Relaxed crystal structures

Na2MgMnO4 (P2/c), relaxed in r2SCAN+U:
{"group": "P2/c", "cell": {"a": 5.58, "b": 5.969, "c": 5.122, "beta": 108.14}, "sites": [["Na", "2e", 0, 0.3785, 0.25], ["Na", "2e", 0, 0.8761, 0.25], ["Mn", "2f", 0.5, 0.1279, 0.25], ["Mg", "2f", 0.5, 0.6223, 0.25], ["O", "4g", 0.6929, 0.113, 0.9938], ["O", "4g", 0.7018, 0.6445, 0.9697]]}

Na2MgGeO4 (P2/m), relaxed in r2SCAN+U:
{"group": "P2/m", "cell": {"a": 5.155, "b": 2.983, "c": 5.569, "beta": 107.64}, "sites": [["Na", "1a", 0, 0, 0], ["Na", "1e", 0.5, 0.5, 0], ["Mg", "1f", 0, 0.5, 0.5], ["Ge", "1g", 0.5, 0, 0.5], ["O", "2m", 0.2598, 0, 0.6924], ["O", "2n", 0.2816, 0.5, 0.3]]}

Na2MgGeO4 (P2/c), relaxed in r2SCAN+U:
{"group": "P2/c", "cell": {"a": 5.609, "b": 5.984, "c": 5.12, "beta": 108.13}, "sites": [["Na", "2e", 0, 0.3805, 0.25], ["Na", "2e", 0, 0.8747, 0.25], ["Ge", "2f", 0.5, 0.1311, 0.25], ["Mg", "2f", 0.5, 0.622, 0.25], ["O", "4g", 0.6916, 0.1099, 0.993], ["O", "4g", 0.7022, 0.6452, 0.9689]]}
